Relaxed structures from a DFT study of gaseous pyrimidine

They can include metastable forms and fragments. An ion may have rearranged or come apart. Learned potentials proposed many of the starting structures.

The neutral form of the molecule with SMILES c1cncnc1 (4 C, 4 H and 2 N atoms, singlet), relaxed in ωB97X-D3(BJ):
10
pbc="F F F"
C -1.116 0.004 -0.215
C -0.343 1.147 -0.351
N 0.965 1.154 -0.102
C 1.49 -0.005 0.287
N 0.851 -1.16 0.451
C -0.456 -1.144 0.197
H -2.179 0.008 -0.419
H -0.782 2.089 -0.669
H 2.558 -0.009 0.491
H -0.988 -2.082 0.329

The cation of the molecule with SMILES c1cncnc1 (4 C, 4 H and 2 N atoms, charge +1, doublet), relaxed in ωB97X-D3(BJ):
10
pbc="F F F"
C -0.901 -0.504 -0.119
C -1.045 0.846 -0.442
N 0.008 1.673 -0.355
C 1.123 1.219 0.022
N 1.358 -0.055 0.352
C 0.338 -0.943 0.285
H -1.735 -1.19 -0.182
H -1.99 1.269 -0.768
H 2.285 -0.347 0.647
H 0.56 -1.968 0.559

The neutral form of the molecule with SMILES [c]1cncnc1 (4 C, 3 H and 2 N atoms, doublet), relaxed in ωB97X-D3(BJ):
9
pbc="F F F"
C 0.71 1.082 0.304
C -0.588 1.231 -0.114
N -1.299 0.138 -0.419
C -0.675 -1.029 -0.289
N 0.576 -1.241 0.108
C 1.295 -0.153 0.415
H -1.081 2.193 -0.212
H -1.257 -1.914 -0.536
H 2.319 -0.306 0.743

The cation of the molecule with SMILES [c]1cncnc1 (4 C, 3 H and 2 N atoms, charge +1, singlet), relaxed in ωB97X-D3(BJ):
9
pbc="F F F"
C 0.542 0.888 0.245
C -0.615 1.391 -0.106
N -1.117 0.158 -0.362
C -0.625 -1.063 -0.285
N 0.622 -1.339 0.112
C 1.298 -0.228 0.417
H -1.146 2.328 -0.216
H -1.286 -1.877 -0.564
H 2.327 -0.257 0.759

The anion of the molecule with SMILES [c]1cncnc1 (4 C, 3 H and 2 N atoms, charge -1, singlet), relaxed in ωB97X-D3(BJ):
9
pbc="F F F"
C 0.793 1.2 0.347
C -0.541 1.202 -0.098
N -1.297 0.132 -0.424
C -0.689 -1.042 -0.301
N 0.561 -1.247 0.101
C 1.251 -0.128 0.408
H -1.078 2.149 -0.211
H -1.274 -1.928 -0.556
H 2.275 -0.339 0.733
